Relaxed structures from a DFT study of the aqueous equilibrium [SbF2(OH)2]⁻ + H2O ⇌ [SbF2(OH)3]²⁻ + H⁺

They can include metastable forms and fragments. Learned potentials proposed many of the starting structures.

A dissolved species (2 F, 3 H, 3 O and 1 Sb atoms, charge -2, singlet), relaxed in B3LYP-D4 in a continuum of water:
9
pbc="F F F"
Sb -0.34 -0.07 0.604
F 1.52 1.187 1.442
F -2.383 1.02 0.183
O 0.284 1.083 -0.974
O 1.253 -1.429 0.285
O -1.253 -1.351 -0.773
H 1.046 1.564 -0.605
H 2.011 -1.031 0.743
H -2.138 -0.973 -0.905

A dissolved species (2 F, 1 H, 2 O and 1 Sb atoms, charge -2, singlet), relaxed in B3LYP-D4 in a continuum of water:
6
pbc="F F F"
Sb -0.732 -0.079 -0.209
F -1.323 1.06 -2.077
F 0.962 -0.47 -1.337
O 0.227 -1.277 1.333
O -0.1 1.553 0.56
H 0.966 -0.787 1.729

A dissolved species (2 F, 3 H, 3 O and 1 Sb atoms, charge -2, singlet), relaxed in B3LYP-D4 in a continuum of water:
9
pbc="F F F"
Sb 0.236 -0.811 -0.385
F -0.898 -2.237 0.966
F 1.982 -0.892 1.077
O -0.304 0.559 1.049
O 1.214 0.85 -1.37
O -1.636 -0.252 -1.249
H 0.423 0.545 1.693
H 0.971 1.686 -0.942
H -1.987 0.553 -0.838

A dissolved species (2 F, 3 H, 3 O and 1 Sb atoms, charge -2, singlet), relaxed in B3LYP-D4 in a continuum of water:
9
pbc="F F F"
Sb -0.44 -0.045 0.658
F 1.27 1.369 1.462
F -2.384 1.176 0.624
O 0.029 1.162 -0.938
O 1.195 -1.327 0.1
O -1.501 -1.232 -0.719
H 0.727 1.741 -0.589
H 1.989 -0.995 0.547
H -0.884 -1.848 -1.145

A dissolved species with 12 outer waters (2 F, 27 H, 15 O and 1 Sb atoms, charge -2, singlet), relaxed in B3LYP-D4 in a continuum of water:
45
pbc="F F F"
Sb -0.706 -0.091 1.471
F 0.744 1.398 2.742
F -2.791 0.971 0.558
O -0.018 1.006 -0.107
O 1.072 -1.161 1.57
O -1.233 -1.681 0.199
H 0.946 0.886 -0.255
H 1.688 -0.631 2.101
H -2.189 -1.631 -0.019
O -0.685 3.616 2.832
H -1.616 3.31 2.739
H -0.146 2.784 2.846
O 2.265 -1.972 -0.674
H 1.822 -1.678 0.173
H 1.518 -2.045 -1.31
O -0.751 0.601 -2.685
H -0.602 -0.367 -2.728
H -0.596 0.792 -1.724
O 3.005 2.048 1.527
H 2.924 1.642 0.64
H 2.157 1.815 1.982
O 2.728 0.774 -0.974
H 2.685 -0.209 -0.978
H 2.435 1.063 -1.87
O -0.59 -4.257 0.943
H -0.805 -3.327 0.692
H 0.339 -4.389 0.657
O -0.083 -2.063 -2.151
H -0.552 -1.959 -1.268
H -0.394 -2.904 -2.518
O -0.284 3.748 0.036
H -0.2 2.77 -0.064
H -0.412 3.853 1.004
O -3.298 2.715 2.4
H -3.812 3.43 1.996
H -3.146 2.056 1.665
O 1.707 1.537 -3.439
H 1.652 2.5 -3.529
H 0.779 1.244 -3.243
O -3.928 -1.072 -0.513
H -4.603 -1.411 0.094
H -3.599 -0.226 -0.094
O 2.124 -4.61 0.133
H 2.178 -5.18 -0.649
H 2.271 -3.694 -0.21
